Relaxed structures from a DFT study of the reaction O-Mg(C5H5)* + H2O → O-Mg(OH)* + CpH (co-reactant's ligand exchange; following O-H* + MgCp2 → O-Mg(C5H5)* + CpH; the grafted Mg is bonded to one O and two OH of the surface) on hydroxylated MgO(111), with 13.1 bridging OH per nm²

They can include metastable forms and reference structures, such as a clean host or a free molecule. Learned potentials proposed many of the starting structures, and made any amorphous part.

A slab (C5H28Mg37O48), relaxed in r2SCAN+rVV10 with the first 36 atoms held:
118
Lattice="10.2758 0 0 -5.1379 8.8991 0 0 0 27.5" pbc="T T F"
H 0.854 1.482 6
H 5.992 1.482 6
H 3.423 2.966 6
H 8.561 2.966 6
H 0.854 4.449 6
H 5.992 4.449 6
H -1.714 5.932 6
H 3.423 5.932 6
H 0.854 7.415 6
H 5.992 7.415 6
H -1.715 8.898 6
H 3.424 8.898 6
O 0.855 1.48 6.954
O 5.993 1.48 6.954
O 3.424 2.963 6.954
O 8.562 2.963 6.954
O 0.855 4.446 6.954
O 5.993 4.446 6.954
O -1.714 5.929 6.954
O 3.424 5.929 6.954
O 0.855 7.412 6.954
O 5.993 7.412 6.954
O -1.714 8.896 6.954
O 3.424 8.896 6.954
Mg 2.567 1.48 8.017
Mg 7.705 1.48 8.017
Mg -0.002 2.963 8.017
Mg 5.136 2.963 8.017
Mg 2.567 4.446 8.017
Mg 7.705 4.446 8.017
Mg -0.002 5.93 8.017
Mg 5.136 5.93 8.017
Mg -2.57 7.413 8.017
Mg 2.567 7.413 8.017
Mg -0.002 8.896 8.017
Mg 5.136 8.896 8.017
O 6.848 0 9.233
O 4.279 1.481 9.236
O 9.418 1.481 9.238
O 1.709 2.959 9.235
O 6.849 2.964 9.237
O -0.857 4.446 9.236
O 4.278 4.445 9.234
O -3.424 5.931 9.233
O 1.711 5.927 9.234
O -0.857 7.413 9.237
O 4.281 7.414 9.232
O -3.426 8.896 9.238
Mg 0.849 1.469 10.449
Mg 5.999 1.481 10.444
Mg 3.423 2.965 10.438
Mg 8.561 2.958 10.448
Mg 0.856 4.446 10.439
Mg 5.997 4.451 10.443
Mg -1.717 5.935 10.444
Mg 3.427 5.936 10.446
Mg 0.857 7.419 10.444
Mg -1.718 8.893 10.448
Mg 5.985 7.416 10.462
Mg 3.43 8.89 10.462
O 5.147 5.928 11.637
O 2.561 7.421 11.638
O 5.135 0.003 11.656
O 2.572 1.479 11.667
O 7.706 1.485 11.669
O -0.005 2.966 11.667
O 5.132 2.969 11.662
O -2.565 4.449 11.656
O 2.551 4.418 11.661
O 0.006 5.929 11.663
O -2.567 7.416 11.669
O 5.136 8.896 11.671
Mg 4.294 1.497 12.835
Mg 1.696 2.938 12.835
Mg -0.851 4.466 12.835
Mg 6.849 0.004 12.886
Mg 9.416 1.458 12.903
Mg 6.868 2.974 12.888
Mg 4.303 4.49 12.853
Mg -3.421 5.934 12.886
Mg 1.738 5.97 12.854
Mg -0.858 7.435 12.888
Mg -3.445 8.884 12.903
Mg 4.236 7.336 12.96
O 0.863 1.496 13.944
O 5.978 1.508 13.934
O 6.013 4.443 13.933
O -1.682 5.931 13.935
O 0.842 7.429 13.933
O 3.424 0.062 13.952
O -1.659 2.996 13.952
O 3.379 5.851 13.962
O 5.999 7.401 13.955
O 3.411 8.895 13.955
O 3.369 3.019 14.07
O 0.932 4.428 14.073
H 3.436 2.361 14.768
H 0.327 4.163 14.772
H 0.862 1.496 14.899
H 5.982 1.45 14.887
H 8.439 2.934 14.889
H 5.846 4.503 14.872
H -1.737 5.907 14.888
H 0.978 7.315 14.872
H 5.877 7.307 14.898
H 3.389 8.744 14.898
H -1.681 8.777 14.889
Mg 2.672 4.622 15.205
H 2.701 2.072 17.126
C 2.619 3.149 17.189
H 0.417 3.478 17.153
C 1.417 3.889 17.202
C 3.696 4.059 17.324
C 1.747 5.26 17.343
H 4.744 3.8 17.38
C 3.156 5.362 17.426
H 1.045 6.078 17.418
H 3.719 6.276 17.545

A slab (C5H30Mg37O49), relaxed in r2SCAN+rVV10 with the first 36 atoms held:
121
Lattice="10.2758 0 0 -5.1379 8.8991 0 0 0 27.5" pbc="T T F"
H 0.854 1.482 6
H 5.992 1.482 6
H 3.423 2.966 6
H 8.561 2.966 6
H 0.854 4.449 6
H 5.992 4.449 6
H -1.714 5.932 6
H 3.423 5.932 6
H 0.854 7.415 6
H 5.992 7.415 6
H -1.715 8.898 6
H 3.424 8.898 6
O 0.855 1.48 6.954
O 5.993 1.48 6.954
O 3.424 2.963 6.954
O 8.562 2.963 6.954
O 0.855 4.446 6.954
O 5.993 4.446 6.954
O -1.714 5.929 6.954
O 3.424 5.929 6.954
O 0.855 7.412 6.954
O 5.993 7.412 6.954
O -1.714 8.896 6.954
O 3.424 8.896 6.954
Mg 2.567 1.48 8.017
Mg 7.705 1.48 8.017
Mg -0.002 2.963 8.017
Mg 5.136 2.963 8.017
Mg 2.567 4.446 8.017
Mg 7.705 4.446 8.017
Mg -0.002 5.93 8.017
Mg 5.136 5.93 8.017
Mg -2.57 7.413 8.017
Mg 2.567 7.413 8.017
Mg -0.002 8.896 8.017
Mg 5.136 8.896 8.017
O 4.281 1.481 9.237
O 9.416 1.481 9.234
O 1.711 2.963 9.238
O 6.847 2.963 9.236
O -0.857 4.448 9.233
O 4.276 4.445 9.237
O 1.713 5.927 9.239
O 6.849 5.931 9.232
O -0.855 7.413 9.233
O 4.279 7.413 9.233
O -3.426 8.897 9.233
O 1.712 8.896 9.237
Mg 0.847 1.469 10.442
Mg 6.001 1.479 10.448
Mg 3.425 2.966 10.442
Mg 8.559 2.958 10.445
Mg 5.994 4.45 10.445
Mg 0.855 4.451 10.44
Mg -1.716 5.937 10.439
Mg -1.717 8.892 10.445
Mg 3.428 5.934 10.45
Mg 0.857 7.417 10.45
Mg 5.984 7.416 10.459
Mg 3.429 8.89 10.464
O -2.567 4.448 11.643
O 5.132 5.925 11.644
O 5.139 0.002 11.658
O 10.273 -0.001 11.658
O 2.574 1.48 11.661
O 7.704 1.483 11.669
O -0.007 2.966 11.652
O 5.128 2.97 11.668
O 2.558 4.428 11.687
O 0.006 5.931 11.661
O -2.562 7.416 11.651
O 2.568 7.411 11.662
Mg 4.299 1.49 12.831
Mg 1.683 2.93 12.818
Mg -0.859 4.464 12.823
Mg 6.851 0.007 12.903
Mg 9.414 1.458 12.899
Mg 6.866 2.98 12.897
Mg 4.308 4.474 12.878
Mg -3.419 5.935 12.869
Mg 1.74 5.97 12.876
Mg -0.86 7.432 12.888
Mg -3.444 8.883 12.895
Mg 4.251 7.347 12.95
O 0.862 1.493 13.93
O 5.977 1.507 13.933
O -1.662 2.994 13.941
O 6.014 4.448 13.933
O -1.683 5.928 13.93
O -4.264 7.41 13.916
O 0.844 7.422 13.938
O 3.425 0.065 13.953
O 0.911 4.431 14.026
O 3.418 8.886 13.954
O 3.342 2.997 14.093
O 3.393 5.829 14.068
H 3.351 2.266 14.72
H 0.308 4.257 14.758
H 0.848 1.525 14.884
H 5.966 1.512 14.888
H 8.454 2.978 14.882
H 5.905 4.654 14.865
H -1.821 5.897 14.875
H 0.929 7.346 14.887
H 5.932 7.28 14.866
H -1.716 8.748 14.884
H 3.459 8.788 14.903
Mg 2.558 4.514 15.221
H 4.383 6.104 15.322
O 5.064 6.148 16.081
H -0.019 2.854 16.735
H 4.556 6.172 16.894
C 0.861 3.439 16.971
H 2.461 1.895 17.093
C 2.167 2.935 17.147
H 0.051 5.508 17.137
C 0.896 4.834 17.179
C 3.017 4.017 17.476
C 2.226 5.198 17.488
H 4.066 3.946 17.723
H 2.553 6.191 17.769

A slab (C5H30Mg37O49), relaxed in r2SCAN+rVV10 with the first 36 atoms held:
121
Lattice="10.2758 0 0 -5.1379 8.8991 0 0 0 27.5" pbc="T T F"
H 0.854 1.482 6
H 5.992 1.482 6
H 3.423 2.966 6
H 8.561 2.966 6
H 0.854 4.449 6
H 5.992 4.449 6
H -1.714 5.932 6
H 3.423 5.932 6
H 0.854 7.415 6
H 5.992 7.415 6
H -1.715 8.898 6
H 3.424 8.898 6
O 0.855 1.48 6.954
O 5.993 1.48 6.954
O 3.424 2.963 6.954
O 8.562 2.963 6.954
O 0.855 4.446 6.954
O 5.993 4.446 6.954
O -1.714 5.929 6.954
O 3.424 5.929 6.954
O 0.855 7.412 6.954
O 5.993 7.412 6.954
O -1.714 8.896 6.954
O 3.424 8.896 6.954
Mg 2.567 1.48 8.017
Mg 7.705 1.48 8.017
Mg -0.002 2.963 8.017
Mg 5.136 2.963 8.017
Mg 2.567 4.446 8.017
Mg 7.705 4.446 8.017
Mg -0.002 5.93 8.017
Mg 5.136 5.93 8.017
Mg -2.57 7.413 8.017
Mg 2.567 7.413 8.017
Mg -0.002 8.896 8.017
Mg 5.136 8.896 8.017
O 6.847 0.001 9.232
O 4.278 1.481 9.237
O 9.417 1.48 9.236
O 1.711 2.96 9.234
O 6.849 2.962 9.239
O -0.857 4.446 9.234
O 4.278 4.445 9.234
O -3.423 5.93 9.231
O 1.711 5.928 9.234
O -0.857 7.414 9.236
O 4.28 7.414 9.23
O -3.427 8.897 9.239
Mg 0.851 1.474 10.448
Mg 5.995 1.483 10.449
Mg 3.422 2.966 10.447
Mg 0.856 4.445 10.442
Mg 5.998 4.448 10.447
Mg -1.715 5.933 10.448
Mg 3.424 5.931 10.439
Mg 0.853 7.419 10.443
Mg 8.562 2.96 10.45
Mg 5.993 7.413 10.453
Mg -1.717 8.896 10.453
Mg 3.424 8.891 10.45
O 5.149 5.928 11.629
O 2.559 7.426 11.634
O 5.134 0.006 11.657
O 2.568 1.482 11.672
O 7.711 1.474 11.674
O -0.001 2.964 11.654
O 5.131 2.971 11.667
O -2.564 4.445 11.656
O 2.552 4.424 11.67
O 0.005 5.927 11.662
O -2.567 7.416 11.666
O 5.128 8.889 11.667
Mg -0.849 4.45 12.846
Mg 1.732 5.974 12.848
Mg 6.841 0.015 12.882
Mg 9.412 1.44 12.884
Mg 4.29 1.505 12.852
Mg 1.688 2.934 12.854
Mg 6.87 2.978 12.905
Mg 4.299 4.505 12.865
Mg -3.412 5.933 12.889
Mg 4.27 7.348 12.886
Mg -0.862 7.433 12.891
Mg -3.44 8.892 12.912
O 3.428 0.056 13.948
O 0.845 1.486 13.939
O 5.976 1.51 13.937
O -1.665 2.967 13.935
O 6.005 4.454 13.931
O -1.677 5.925 13.936
O 0.848 7.432 13.931
O 5.997 7.404 13.936
O 3.379 5.916 13.959
O 3.369 3.05 14.072
O 0.933 4.438 14.067
O 3.384 8.848 14.073
H 3.181 8.075 14.621
H 3.474 2.438 14.807
H 0.359 4.183 14.797
H 0.701 1.496 14.888
H 6.074 1.455 14.885
H 8.606 2.82 14.884
H 5.9 4.49 14.88
H -1.758 5.876 14.886
H 0.864 7.311 14.879
H 5.839 7.353 14.877
H -1.724 8.82 14.894
Mg 2.673 4.676 15.209
H 8.979 0.836 15.496
O 9.295 1.43 16.224
H 9.069 0.994 17.049
H 2.452 2.188 17.131
H 0.335 3.809 17.148
C 2.489 3.268 17.189
C 1.368 4.127 17.2
C 3.655 4.064 17.317
C 1.838 5.458 17.329
H 4.672 3.699 17.377
C 3.251 5.416 17.409
H 1.224 6.345 17.406
H 3.907 6.267 17.522

A slab (C5H30Mg37O49), relaxed in r2SCAN+rVV10 with the first 36 atoms held:
121
Lattice="10.2758 0 0 -5.1379 8.8991 0 0 0 27.5" pbc="T T F"
H 0.854 1.482 6
H 5.992 1.482 6
H 3.423 2.966 6
H 8.561 2.966 6
H 0.854 4.449 6
H 5.992 4.449 6
H -1.714 5.932 6
H 3.423 5.932 6
H 0.854 7.415 6
H 5.992 7.415 6
H -1.715 8.898 6
H 3.424 8.898 6
O 0.855 1.48 6.954
O 5.993 1.48 6.954
O 3.424 2.963 6.954
O 8.562 2.963 6.954
O 0.855 4.446 6.954
O 5.993 4.446 6.954
O -1.714 5.929 6.954
O 3.424 5.929 6.954
O 0.855 7.412 6.954
O 5.993 7.412 6.954
O -1.714 8.896 6.954
O 3.424 8.896 6.954
Mg 2.567 1.48 8.017
Mg 7.705 1.48 8.017
Mg -0.002 2.963 8.017
Mg 5.136 2.963 8.017
Mg 2.567 4.446 8.017
Mg 7.705 4.446 8.017
Mg -0.002 5.93 8.017
Mg 5.136 5.93 8.017
Mg -2.57 7.413 8.017
Mg 2.567 7.413 8.017
Mg -0.002 8.896 8.017
Mg 5.136 8.896 8.017
O 6.847 0 9.232
O 4.279 1.48 9.237
O 9.419 1.48 9.237
O 1.71 2.96 9.234
O 6.848 2.965 9.235
O -0.856 4.447 9.236
O 4.278 4.446 9.235
O -3.422 5.931 9.233
O 1.711 5.928 9.235
O -0.859 7.413 9.24
O 4.28 7.413 9.23
O -3.426 8.895 9.238
Mg 0.853 1.47 10.449
Mg 5.996 1.481 10.447
Mg 3.422 2.963 10.442
Mg 8.562 2.962 10.446
Mg 0.858 4.446 10.443
Mg 5.998 4.448 10.442
Mg -1.712 5.934 10.448
Mg 3.426 5.933 10.442
Mg 0.854 7.42 10.448
Mg 5.986 7.413 10.455
Mg -1.719 8.895 10.454
Mg 3.425 8.894 10.454
O 5.152 5.928 11.637
O 2.56 7.425 11.632
O 5.132 0.003 11.662
O 2.569 1.477 11.665
O 7.704 1.488 11.659
O -0.002 2.969 11.66
O 5.131 2.968 11.663
O -2.562 4.449 11.655
O 2.553 4.42 11.666
O 0.008 5.93 11.666
O -2.575 7.416 11.68
O 5.138 8.884 11.666
Mg 4.281 1.492 12.847
Mg 1.694 2.929 12.849
Mg -0.841 4.463 12.846
Mg 4.304 4.488 12.848
Mg 6.849 0.015 12.895
Mg 9.417 1.469 12.884
Mg 6.869 2.974 12.889
Mg -3.407 5.936 12.872
Mg 1.747 5.975 12.861
Mg -0.852 7.434 12.903
Mg 4.218 7.371 12.913
Mg -3.464 8.864 12.911
O 8.549 0.014 13.938
O 0.86 1.483 13.926
O 5.966 1.518 13.94
O -1.665 2.995 13.945
O 6.012 4.462 13.935
O -1.682 5.928 13.93
O 0.852 7.43 13.935
O 3.401 0.041 13.951
O 3.416 5.873 13.955
O 3.376 3.026 14.066
O 0.948 4.439 14.07
O 5.952 7.363 14.076
H 5.499 6.704 14.619
H 3.441 2.399 14.793
H 0.364 4.22 14.801
H 0.786 1.419 14.881
H 6.013 1.417 14.888
H 8.537 2.851 14.887
H 5.907 4.364 14.88
H -1.769 5.916 14.88
H 1.017 7.355 14.873
H -1.761 8.798 14.895
H 3.548 8.847 14.884
Mg 2.702 4.645 15.206
H -4.645 8.399 15.515
O 0.181 0.083 16.246
H 0.667 3.159 17.125
H -4.673 8.567 17.064
H 3.155 2.189 17.17
C 2.886 3.237 17.204
C 1.571 3.75 17.185
C 3.783 4.327 17.334
C 1.651 5.16 17.304
H 4.859 4.258 17.42
C 3.018 5.515 17.401
H 0.814 5.844 17.353
H 3.407 6.518 17.498

A slab (C5H30Mg37O49), relaxed in r2SCAN+rVV10 with the first 36 atoms held:
121
Lattice="10.2758 0 0 -5.1379 8.8991 0 0 0 27.5" pbc="T T F"
H 0.854 1.482 6
H 5.992 1.482 6
H 3.423 2.966 6
H 8.561 2.966 6
H 0.854 4.449 6
H 5.992 4.449 6
H -1.714 5.932 6
H 3.423 5.932 6
H 0.854 7.415 6
H 5.992 7.415 6
H -1.714 8.898 6
H 3.424 8.898 6
O 0.855 1.48 6.954
O 5.993 1.48 6.954
O 3.424 2.963 6.954
O 8.562 2.963 6.954
O 0.855 4.446 6.954
O 5.993 4.446 6.954
O -1.714 5.929 6.954
O 3.424 5.929 6.954
O 0.855 7.412 6.954
O 5.993 7.412 6.954
O -1.714 8.896 6.954
O 3.424 8.896 6.954
Mg 2.567 1.48 8.016
Mg 7.705 1.48 8.016
Mg -0.002 2.963 8.016
Mg 5.136 2.963 8.016
Mg 2.567 4.446 8.016
Mg 7.705 4.446 8.016
Mg -0.002 5.93 8.016
Mg 5.136 5.93 8.016
Mg -2.57 7.413 8.016
Mg 2.567 7.413 8.016
Mg -0.002 8.896 8.016
Mg 5.136 8.896 8.016
O 4.281 1.481 9.235
O 9.417 1.482 9.231
O 1.711 2.964 9.238
O 6.847 2.965 9.235
O -0.858 4.448 9.236
O 4.276 4.445 9.238
O 1.712 5.926 9.238
O 6.849 5.93 9.234
O -0.856 7.412 9.235
O 4.279 7.412 9.23
O -3.425 8.896 9.232
O 1.711 8.897 9.234
Mg 0.848 1.469 10.439
Mg 6 1.48 10.446
Mg 3.426 2.966 10.443
Mg 8.559 2.959 10.445
Mg 0.855 4.45 10.443
Mg 5.995 4.45 10.449
Mg -1.718 5.936 10.446
Mg 3.425 5.933 10.447
Mg 0.856 7.417 10.449
Mg -1.717 8.892 10.445
Mg 5.987 7.414 10.456
Mg 3.428 8.892 10.456
O 5.134 5.926 11.648
O 2.565 7.409 11.648
O 5.137 8.897 11.644
O 5.137 0.001 11.655
O 2.573 1.48 11.656
O 7.704 1.485 11.66
O -0.005 2.968 11.656
O 5.131 2.971 11.668
O -2.567 4.449 11.655
O 2.557 4.429 11.69
O 0.008 5.929 11.668
O -2.566 7.414 11.66
Mg 4.295 1.49 12.83
Mg 1.688 2.924 12.823
Mg -0.857 4.464 12.83
Mg 6.855 0.007 12.894
Mg 9.413 1.455 12.89
Mg 6.868 2.974 12.894
Mg 4.303 4.488 12.878
Mg -3.421 5.94 12.894
Mg 1.735 5.971 12.879
Mg -0.858 7.435 12.894
Mg 4.249 7.359 12.92
Mg -3.447 8.879 12.891
O 8.551 0 13.932
O 3.422 0.061 13.947
O 0.859 1.488 13.922
O 5.973 1.509 13.933
O -1.659 2.993 13.946
O 6.009 4.445 13.938
O -1.679 5.927 13.933
O -4.275 7.405 13.932
O 0.845 7.427 13.938
O 3.36 3.004 14.062
O 0.921 4.415 14.061
O 3.379 5.852 14.064
H 3.445 2.333 14.748
H 0.297 4.169 14.752
H 6.011 1.439 14.884
H 0.846 1.47 14.877
H 8.476 2.881 14.884
H 5.904 4.547 14.882
H -1.765 5.925 14.884
H 0.986 7.388 14.882
H 5.788 7.414 14.87
H 3.527 8.719 14.87
H -1.742 8.778 14.884
Mg 2.603 4.509 15.22
H 3.883 6.721 15.35
O 4.243 7.343 16.073
H 1.159 2.048 16.925
H 4.01 6.934 16.908
C 1.699 2.973 17.075
H 3.819 2.295 17.2
C 3.097 3.101 17.226
C 1.124 4.254 17.223
H 0.068 4.487 17.196
C 3.392 4.463 17.466
C 2.165 5.18 17.464
H 4.375 4.865 17.673
H 2.033 6.233 17.667

A slab (C5H28Mg37O48), relaxed in r2SCAN+rVV10 with the first 36 atoms held:
118
Lattice="10.2758 0 0 -5.1379 8.8991 0 0 0 27.5" pbc="T T F"
H 0.854 1.482 6
H 5.992 1.482 6
H 3.423 2.966 6
H 8.561 2.966 6
H 0.854 4.449 6
H 5.992 4.449 6
H -1.714 5.932 6
H 3.423 5.932 6
H 0.854 7.415 6
H 5.992 7.415 6
H -1.714 8.898 6
H 3.424 8.898 6
O 0.855 1.48 6.954
O 5.993 1.48 6.954
O 3.424 2.963 6.954
O 8.562 2.963 6.954
O 0.855 4.446 6.954
O 5.993 4.446 6.954
O -1.714 5.929 6.954
O 3.424 5.929 6.954
O 0.855 7.412 6.954
O 5.993 7.412 6.954
O -1.714 8.896 6.954
O 3.424 8.896 6.954
Mg 2.567 1.48 8.016
Mg 7.705 1.48 8.016
Mg -0.002 2.963 8.016
Mg 5.136 2.963 8.016
Mg 2.567 4.446 8.016
Mg 7.705 4.446 8.016
Mg -0.002 5.93 8.016
Mg 5.136 5.93 8.016
Mg -2.57 7.413 8.016
Mg 2.567 7.413 8.016
Mg -0.002 8.896 8.016
Mg 5.136 8.896 8.016
O 6.848 0 9.232
O 4.279 1.481 9.236
O 9.417 1.481 9.237
O 1.708 2.959 9.234
O 6.848 2.964 9.236
O -0.857 4.446 9.236
O 4.278 4.445 9.234
O -3.424 5.931 9.233
O 1.711 5.927 9.234
O -0.857 7.413 9.236
O 4.28 7.414 9.231
O -3.426 8.896 9.237
Mg 0.848 1.469 10.447
Mg 5.999 1.481 10.444
Mg 3.423 2.965 10.438
Mg 8.561 2.958 10.447
Mg 0.856 4.446 10.438
Mg 5.997 4.451 10.443
Mg -1.717 5.935 10.444
Mg 3.427 5.936 10.445
Mg 0.856 7.419 10.443
Mg -1.718 8.893 10.447
Mg 5.984 7.415 10.461
Mg 3.43 8.89 10.462
O 5.147 5.928 11.637
O 2.56 7.421 11.638
O 5.135 0.003 11.656
O 2.572 1.479 11.665
O 7.706 1.485 11.668
O -0.005 2.967 11.665
O 5.132 2.969 11.663
O -2.565 4.448 11.656
O 2.55 4.417 11.66
O 0.005 5.929 11.663
O -2.567 7.416 11.668
O 5.136 8.896 11.669
Mg 4.293 1.496 12.834
Mg 1.696 2.937 12.834
Mg -0.851 4.466 12.834
Mg 6.849 0.003 12.886
Mg 9.416 1.458 12.901
Mg 6.868 2.974 12.889
Mg 4.302 4.49 12.853
Mg -3.422 5.934 12.886
Mg 1.737 5.97 12.853
Mg -0.859 7.435 12.889
Mg -3.445 8.884 12.901
Mg 4.236 7.336 12.959
O 0.863 1.494 13.939
O 5.977 1.507 13.934
O 6.012 4.443 13.933
O -1.683 5.93 13.934
O 0.842 7.428 13.934
O 3.424 0.063 13.953
O -1.658 2.996 13.952
O 3.379 5.851 13.96
O 5.999 7.402 13.955
O 3.411 8.896 13.955
O 3.367 3.02 14.073
O 0.932 4.426 14.073
H 3.444 2.359 14.768
H 0.322 4.169 14.77
H 5.99 1.446 14.887
H 0.867 1.502 14.894
H 8.45 2.936 14.891
H 5.845 4.509 14.872
H -1.746 5.911 14.887
H 0.981 7.316 14.872
H 5.878 7.321 14.899
H 3.4 8.75 14.899
H -1.683 8.785 14.891
Mg 2.67 4.624 15.206
H 1.372 2.406 17.134
C 1.917 3.339 17.192
H 4.043 2.671 17.27
C 3.322 3.478 17.271
C 1.346 4.631 17.268
H 0.289 4.861 17.266
C 3.621 4.855 17.391
C 2.398 5.568 17.389
H 4.605 5.288 17.497
H 2.289 6.639 17.489

A slab (H24Mg37O49), relaxed in r2SCAN+rVV10 with the first 36 atoms held:
110
Lattice="10.2758 0 0 -5.1379 8.8991 0 0 0 27.5" pbc="T T F"
H 0.854 1.482 6
H 5.992 1.482 6
H 3.423 2.966 6
H 8.561 2.966 6
H 0.854 4.449 6
H 5.992 4.449 6
H -1.714 5.932 6
H 3.423 5.932 6
H 0.854 7.415 6
H 5.992 7.415 6
H -1.715 8.898 6
H 3.424 8.898 6
O 0.855 1.48 6.954
O 5.993 1.48 6.954
O 3.424 2.963 6.954
O 8.562 2.963 6.954
O 0.855 4.446 6.954
O 5.993 4.446 6.954
O -1.714 5.929 6.954
O 3.424 5.929 6.954
O 0.855 7.412 6.954
O 5.993 7.412 6.954
O -1.714 8.896 6.954
O 3.424 8.896 6.954
Mg 2.567 1.48 8.017
Mg 7.705 1.48 8.017
Mg -0.002 2.963 8.017
Mg 5.136 2.963 8.017
Mg 2.567 4.446 8.017
Mg 7.705 4.446 8.017
Mg -0.002 5.93 8.017
Mg 5.136 5.93 8.017
Mg -2.57 7.413 8.017
Mg 2.567 7.413 8.017
Mg -0.002 8.896 8.017
Mg 5.136 8.896 8.017
O 6.849 -0.001 9.233
O 4.28 1.481 9.236
O 9.418 1.48 9.236
O 1.71 2.96 9.234
O 6.848 2.964 9.236
O -0.857 4.447 9.235
O 4.278 4.446 9.235
O -3.425 5.931 9.234
O 1.712 5.927 9.235
O -0.857 7.413 9.236
O 4.28 7.414 9.233
O -3.426 8.896 9.237
Mg 0.848 1.468 10.445
Mg 5.999 1.48 10.444
Mg 3.424 2.964 10.438
Mg 8.561 2.959 10.447
Mg 0.855 4.448 10.438
Mg 5.998 4.451 10.444
Mg -1.716 5.934 10.445
Mg 3.428 5.937 10.447
Mg 0.856 7.418 10.445
Mg -1.718 8.893 10.448
Mg 5.984 7.415 10.464
Mg 3.43 8.89 10.463
O 5.145 5.928 11.643
O 2.562 7.419 11.644
O 5.135 0.003 11.655
O 2.571 1.478 11.663
O 7.705 1.484 11.665
O -0.006 2.965 11.657
O 5.13 2.971 11.664
O -2.564 4.448 11.654
O 2.553 4.42 11.666
O 0.007 5.929 11.662
O -2.567 7.416 11.667
O 5.137 8.896 11.671
Mg 4.295 1.496 12.839
Mg 1.689 2.934 12.822
Mg -0.849 4.463 12.844
Mg 6.85 0.005 12.885
Mg 9.418 1.459 12.899
Mg 6.87 2.97 12.887
Mg 4.304 4.488 12.855
Mg -3.419 5.933 12.885
Mg 1.736 5.972 12.858
Mg -0.862 7.434 12.886
Mg -3.446 8.886 12.904
Mg 4.237 7.336 12.968
O 0.865 1.497 13.946
O 5.981 1.503 13.931
O -1.668 2.989 13.945
O 6.009 4.44 13.928
O -1.688 5.932 13.934
O 0.84 7.427 13.93
O 3.423 0.059 13.952
O 0.906 4.424 14.047
O 3.382 5.849 13.985
O 6 7.401 13.953
O 3.412 8.895 13.952
O 3.365 2.994 14.076
H 3.322 2.312 14.755
H 0.386 4.16 14.814
H 5.972 1.472 14.885
H 0.862 1.558 14.9
H 8.493 2.926 14.891
H 5.918 4.5 14.876
H -1.708 5.907 14.888
H 5.905 7.34 14.901
H 0.945 7.361 14.877
H -1.699 8.791 14.892
H 3.403 8.785 14.9
Mg 2.637 4.576 15.152
O 2.022 3.904 16.757
H 2.135 4.015 17.696

A slab (H24Mg37O49), relaxed in r2SCAN+rVV10 with the first 36 atoms held:
110
Lattice="10.2758 0 0 -5.1379 8.8991 0 0 0 27.5" pbc="T T F"
H 0.854 1.482 6
H 5.992 1.482 6
H 3.423 2.966 6
H 8.561 2.966 6
H 0.854 4.449 6
H 5.992 4.449 6
H -1.714 5.932 6
H 3.423 5.932 6
H 0.854 7.415 6
H 5.992 7.415 6
H -1.714 8.898 6
H 3.424 8.898 6
O 0.855 1.48 6.954
O 5.993 1.48 6.954
O 3.424 2.963 6.954
O 8.562 2.963 6.954
O 0.855 4.446 6.954
O 5.993 4.446 6.954
O -1.714 5.929 6.954
O 3.424 5.929 6.954
O 0.855 7.412 6.954
O 5.993 7.412 6.954
O -1.714 8.896 6.954
O 3.424 8.896 6.954
Mg 2.567 1.48 8.016
Mg 7.705 1.48 8.016
Mg -0.002 2.963 8.016
Mg 5.136 2.963 8.016
Mg 2.567 4.446 8.016
Mg 7.705 4.446 8.016
Mg -0.002 5.93 8.016
Mg 5.136 5.93 8.016
Mg -2.57 7.413 8.016
Mg 2.567 7.413 8.016
Mg -0.002 8.896 8.016
Mg 5.136 8.896 8.016
O 4.28 1.481 9.236
O 9.417 1.48 9.237
O 1.709 2.96 9.234
O 6.848 2.963 9.235
O -0.856 4.446 9.236
O 4.278 4.446 9.235
O -3.424 5.931 9.233
O 1.711 5.927 9.235
O -0.857 7.413 9.236
O 4.281 7.414 9.233
O -3.427 8.896 9.236
O 1.71 8.898 9.233
Mg 0.847 1.468 10.446
Mg 5.998 1.48 10.445
Mg 3.424 2.964 10.438
Mg 8.561 2.959 10.448
Mg 0.855 4.447 10.438
Mg 5.997 4.451 10.444
Mg -1.717 5.935 10.444
Mg 3.427 5.937 10.448
Mg 0.856 7.419 10.444
Mg -1.718 8.894 10.448
Mg 5.985 7.416 10.463
Mg 3.43 8.89 10.463
O 5.144 5.928 11.643
O 2.561 7.42 11.643
O 5.134 0.004 11.654
O 2.57 1.478 11.661
O 7.705 1.484 11.665
O -0.006 2.967 11.662
O 5.131 2.971 11.663
O -2.564 4.449 11.654
O 2.552 4.42 11.667
O 0.007 5.929 11.663
O -2.568 7.415 11.665
O 5.137 8.897 11.67
Mg 4.291 1.496 12.843
Mg 1.693 2.932 12.825
Mg -0.852 4.465 12.84
Mg 6.848 0.006 12.886
Mg 9.418 1.459 12.901
Mg 6.868 2.971 12.885
Mg 4.305 4.489 12.856
Mg -3.419 5.935 12.885
Mg 1.735 5.972 12.857
Mg -0.861 7.434 12.884
Mg -3.446 8.886 12.901
Mg 4.236 7.337 12.967
O 3.423 0.052 13.947
O 0.864 1.497 13.945
O 5.982 1.505 13.934
O -1.666 2.992 13.948
O 6.011 4.441 13.929
O -1.688 5.932 13.933
O 0.84 7.427 13.93
O 3.379 5.854 13.981
O 5.998 7.402 13.952
O 3.412 8.897 13.952
O 3.373 2.996 14.061
O 0.911 4.418 14.067
H 3.379 2.37 14.792
H 0.353 4.102 14.786
H 0.885 1.532 14.901
H 5.971 1.468 14.888
H 8.457 2.919 14.888
H 5.909 4.499 14.876
H -1.714 5.908 14.887
H 5.901 7.336 14.899
H 0.935 7.368 14.878
H -1.701 8.789 14.888
H 3.401 8.785 14.9
Mg 2.648 4.58 15.155
O 2.262 3.827 16.791
H 2.347 3.997 17.724
